Relaxed crystal structures

Cu2CdO4 (Fd-3m), relaxed in r2SCAN+rVV10:
{"group": "Fd-3m", "origin": 2, "cell": {"a": 8.543}, "sites": [["Cd", "8a", 0.125, 0.125, 0.125], ["Cu", "16d", 0.5, 0.5, 0.5], ["O", "32e", 0.2683, 0.2683, 0.2683]]}

LiCuO2 (Fd-3m), relaxed in r2SCAN+rVV10:
{"group": "Fd-3m", "origin": 2, "cell": {"a": 8.148}, "sites": [["Li", "16c", 0, 0, 0], ["Cu", "16d", 0.5, 0.5, 0.5], ["O", "32e", 0.2565, 0.2565, 0.2565]]}
